Relaxed structures from a DFT study of H on S's site in free-standing monolayer 1T-ZrS2

They can include metastable forms and reference structures, such as a clean host or a free molecule. Learned potentials proposed many of the starting structures, and made any amorphous part.

A slab (HS71Zr36, charge +1), relaxed in rev-vdW-DF2:
108
Lattice="21.9866 0 0 -10.9933 19.041 0 0 0 19" pbc="T T F"
S 1.873 1.034 7.889
S 20.113 1.034 7.891
S 0 4.279 7.89
S 3.724 4.266 7.996
S 18.263 4.265 7.997
S 10.993 16.857 7.998
S 5.531 1.081 8.067
S 9.17 1.077 8.134
S 12.818 1.077 8.135
S 16.456 1.081 8.069
S 7.335 4.245 8.15
S -1.87 7.422 8.068
S 1.87 7.422 8.067
S 5.512 7.403 8.15
S -3.685 10.576 8.135
S 0 10.584 8.106
S 3.686 10.576 8.135
S -5.509 13.735 8.135
S -1.836 13.749 8.126
S 1.837 13.749 8.127
S 5.51 13.735 8.136
S -7.333 16.884 8.068
S -3.66 16.923 8.106
S 0.001 16.93 8.127
S 3.661 16.923 8.107
S 7.333 16.884 8.07
S 10.994 4.249 8.174
S 14.652 4.245 8.151
S 9.168 7.409 8.199
S 12.819 7.409 8.199
S 16.475 7.403 8.15
S 7.345 10.57 8.174
S 10.994 10.571 8.199
S 14.643 10.57 8.174
S 9.171 13.74 8.152
S 12.816 13.74 8.151
Zr 1.882 3.202 9.234
Zr 20.104 3.202 9.235
Zr 10.994 18.984 9.236
Zr 3.666 0 9.433
Zr 18.321 0 9.435
Zr 0.001 6.348 9.433
Zr -1.826 9.525 9.549
Zr 1.827 9.525 9.549
Zr -5.49 15.87 9.55
Zr -3.663 19.034 9.549
Zr 10.994 -0.001 9.583
Zr 5.51 3.161 9.571
Zr 9.165 3.176 9.609
Zr 12.821 3.176 9.61
Zr 16.476 3.161 9.572
Zr 7.327 6.346 9.629
Zr 14.66 6.346 9.63
Zr -3.66 6.365 9.572
Zr 3.661 6.365 9.571
Zr -5.5 9.523 9.609
Zr 5.501 9.523 9.61
Zr -7.328 12.69 9.611
Zr -3.663 12.694 9.584
Zr 0 12.697 9.574
Zr 3.664 12.694 9.584
Zr 7.329 12.69 9.611
Zr 10.993 12.697 9.631
Zr -9.143 15.862 9.572
Zr -1.83 15.866 9.573
Zr 1.83 15.866 9.574
Zr 5.49 15.87 9.552
Zr 9.144 15.863 9.574
Zr 3.664 19.034 9.551
Zr 10.994 6.35 9.658
Zr 9.164 9.519 9.658
Zr 12.824 9.52 9.658
H 0.001 2.116 9.97
S 3.521 2.133 10.868
S 18.466 2.134 10.869
S -1.775 5.156 10.868
S 1.776 5.156 10.868
S -9.247 18.099 10.869
S 9.249 18.099 10.87
S 7.29 2.103 11.028
S 14.697 2.103 11.029
S 5.453 5.263 11.028
S 16.535 5.264 11.029
S -3.634 8.435 11.028
S 0 8.402 10.962
S 3.634 8.435 11.028
S -1.827 11.621 11.021
S 1.827 11.621 11.021
S -7.337 14.85 11.029
S -3.675 14.822 11.021
S 0 14.81 11.026
S 3.675 14.821 11.022
S 7.338 14.849 11.03
S 10.994 14.861 11.03
S -5.549 18.014 10.962
S -1.848 17.987 11.02
S 1.848 17.987 11.021
S 5.549 18.014 10.964
S 10.993 2.107 11.054
S 9.147 5.273 11.083
S 12.84 5.274 11.083
S 7.308 8.458 11.083
S 10.994 8.462 11.111
S 14.679 8.458 11.084
S -5.489 11.64 11.055
S 5.489 11.64 11.055
S 9.155 11.656 11.084
S 12.832 11.656 11.084

A slab (HS71Zr36, net moment 1 μB), relaxed in rev-vdW-DF2:
108
Lattice="21.9866 0 0 -10.9933 19.041 0 0 0 19" pbc="T T F"
S 1.874 1.035 7.918
S 20.113 1.035 7.914
S 0.001 4.278 7.92
S 3.705 4.255 7.993
S 18.282 4.255 7.99
S 10.994 16.878 7.988
S 5.524 1.073 8.073
S 9.167 1.069 8.13
S 12.818 1.07 8.129
S 16.462 1.073 8.07
S 7.331 4.24 8.134
S 10.993 4.242 8.147
S 14.655 4.24 8.133
S -1.859 7.421 8.073
S 1.859 7.42 8.073
S 5.505 7.401 8.134
S 16.481 7.402 8.133
S -3.677 10.578 8.13
S 0 10.583 8.107
S 3.677 10.578 8.13
S 7.338 10.573 8.147
S 14.649 10.573 8.146
S -5.503 13.74 8.13
S -1.836 13.75 8.131
S 1.834 13.75 8.13
S 5.503 13.739 8.129
S 9.168 13.744 8.132
S 12.819 13.745 8.133
S -7.328 16.895 8.072
S -3.66 16.923 8.107
S -0.001 16.928 8.13
S 3.659 16.922 8.105
S 7.327 16.894 8.069
S 9.164 7.407 8.169
S 12.822 7.406 8.168
S 10.993 10.574 8.168
Zr 1.878 3.2 9.27
Zr 20.107 3.198 9.27
Zr 10.992 18.99 9.269
Zr 3.663 0.002 9.463
Zr 18.323 0.001 9.457
Zr 0.002 6.345 9.462
Zr 10.994 0 9.585
Zr 5.507 3.161 9.562
Zr 9.163 3.176 9.594
Zr 12.823 3.175 9.597
Zr 16.479 3.164 9.558
Zr 7.326 6.345 9.606
Zr 10.993 6.349 9.627
Zr 14.661 6.346 9.605
Zr -3.659 6.361 9.562
Zr 3.661 6.362 9.565
Zr -1.829 9.521 9.556
Zr 1.829 9.522 9.555
Zr 5.501 9.522 9.594
Zr 9.163 9.519 9.626
Zr 12.823 9.52 9.626
Zr 16.486 9.521 9.594
Zr -3.665 12.693 9.587
Zr 0 12.695 9.58
Zr 3.664 12.694 9.585
Zr 7.33 12.691 9.596
Zr 10.993 12.698 9.604
Zr 14.657 12.691 9.595
Zr -9.147 15.865 9.559
Zr -5.495 15.869 9.556
Zr -1.832 15.866 9.58
Zr 1.831 15.867 9.579
Zr 5.494 15.869 9.553
Zr 9.148 15.865 9.557
Zr -3.664 19.037 9.557
Zr 3.665 19.038 9.554
H -0.003 2.112 10.005
S 3.536 2.135 10.891
S 18.451 2.133 10.888
S -1.785 5.168 10.889
S 1.784 5.168 10.891
S -9.243 18.085 10.888
S 9.241 18.085 10.886
S 7.293 2.111 11.032
S 10.993 2.111 11.046
S 14.694 2.11 11.03
S 5.461 5.268 11.019
S 16.526 5.267 11.018
S -3.643 8.434 11.031
S 0 8.41 10.978
S 3.643 8.435 11.032
S -5.494 11.638 11.045
S -1.83 11.622 11.027
S 1.83 11.622 11.027
S 5.493 11.638 11.045
S -7.344 14.843 11.03
S -3.676 14.819 11.027
S 0 14.81 11.038
S 3.676 14.819 11.026
S 7.343 14.844 11.029
S 10.992 14.852 11.016
S -5.543 18.01 10.977
S -1.846 17.988 11.027
S 1.846 17.988 11.026
S 5.543 18.01 10.974
S 9.149 5.278 11.062
S 12.838 5.279 11.062
S 7.314 8.458 11.062
S 10.993 8.463 11.086
S 14.672 8.457 11.062
S 9.159 11.652 11.061
S 12.828 11.652 11.061
